Relaxed surfaces of Cu7Al (Fm-3m)

Miller indices refer to the conventional cell with roughly a = 7.3 Å. A slab's termination, or an adsorbate's site, needn't be the most stable one. Unless it was free, the lattice is the bulk crystal's, which may come from another functional.

A (331) slab (7 Al and 49 Cu atoms), relaxed in r2SCAN with the first 24 atoms held:
56
Lattice="5.1067 0 0 2.5533 11.1298 0 0 0 24.9094" pbc="T T F"
Cu 1.277 2.636 10.384
Cu 3.83 2.636 10.384
Cu 2.553 8.201 10.384
Cu 5.107 8.201 10.384
Cu 2.553 4.686 11.212
Al 5.107 4.686 11.212
Cu 3.83 10.251 11.212
Cu 6.383 10.251 11.212
Cu 2.553 1.172 12.04
Cu 5.107 1.172 12.04
Cu 3.83 6.736 12.04
Cu 6.383 6.736 12.04
Cu 1.277 3.222 12.869
Cu 3.83 3.222 12.869
Al 2.553 8.787 12.869
Cu 5.107 8.787 12.869
Cu 2.553 5.272 13.697
Cu 5.107 5.272 13.697
Cu 3.83 10.837 13.697
Cu 6.383 10.837 13.697
Al 2.553 1.757 14.526
Cu 5.107 1.757 14.526
Cu 3.83 7.322 14.526
Cu 6.383 7.322 14.526
Cu 2.553 0.031 7.209
Cu 5.107 0.037 7.238
Cu 1.282 5.588 7.227
Cu 3.825 5.588 7.227
Al 2.553 7.665 7.774
Cu 1.273 2.066 7.904
Cu 3.834 2.066 7.904
Cu 5.107 7.618 7.907
Cu 2.553 4.055 8.697
Cu 5.107 4.065 8.694
Cu 3.827 9.62 8.693
Cu 6.387 9.62 8.693
Al 2.553 0.589 9.557
Cu 5.107 0.581 9.601
Cu 3.825 6.155 9.589
Cu 6.389 6.155 9.589
Cu 1.275 3.818 15.321
Cu 3.832 3.818 15.321
Cu 2.553 9.384 15.306
Cu 5.107 9.384 15.316
Cu 1.271 0.318 16.212
Cu 3.836 0.318 16.212
Cu 2.553 5.915 16.239
Al 5.107 5.914 16.276
Cu 2.553 2.305 16.992
Cu 5.107 2.314 17.006
Cu 3.823 7.954 16.995
Cu 6.391 7.954 16.995
Cu 1.284 4.315 17.691
Cu 3.823 4.315 17.691
Cu 5.107 9.959 17.715
Al 2.553 9.976 17.785

A (110) slab (4 Al and 28 Cu atoms), relaxed in r2SCAN:
32
Lattice="5.1067 0 0 0 7.222 0 0 0 24.3534" pbc="T T F"
Cu 1.268 1.808 7.28
Cu 3.838 1.808 7.28
Al 0 3.73 8.239
Cu 2.553 3.636 8.372
Cu 0 7.192 8.386
Cu 2.553 7.201 8.378
Cu 1.274 5.408 9.576
Cu 3.832 5.408 9.576
Cu 1.273 1.802 9.679
Cu 3.834 1.802 9.679
Cu 0 3.612 10.88
Cu 2.553 3.613 10.899
Cu 0 7.199 10.912
Al 2.553 7.194 10.906
Cu 1.279 1.793 12.188
Cu 3.828 1.793 12.188
Cu 1.275 5.404 12.165
Cu 3.832 5.404 12.165
Al 0 3.583 13.447
Cu 2.553 3.588 13.442
Cu 0 0.002 13.454
Cu 2.553 0.001 13.474
Cu 1.28 5.413 14.674
Cu 3.826 5.413 14.674
Cu 1.279 1.797 14.777
Cu 3.828 1.797 14.777
Cu 0 0.025 15.982
Cu 0 3.59 15.975
Cu 2.553 3.581 15.968
Al 2.553 0.119 16.114
Cu 1.285 5.419 17.074
Cu 3.822 5.419 17.074
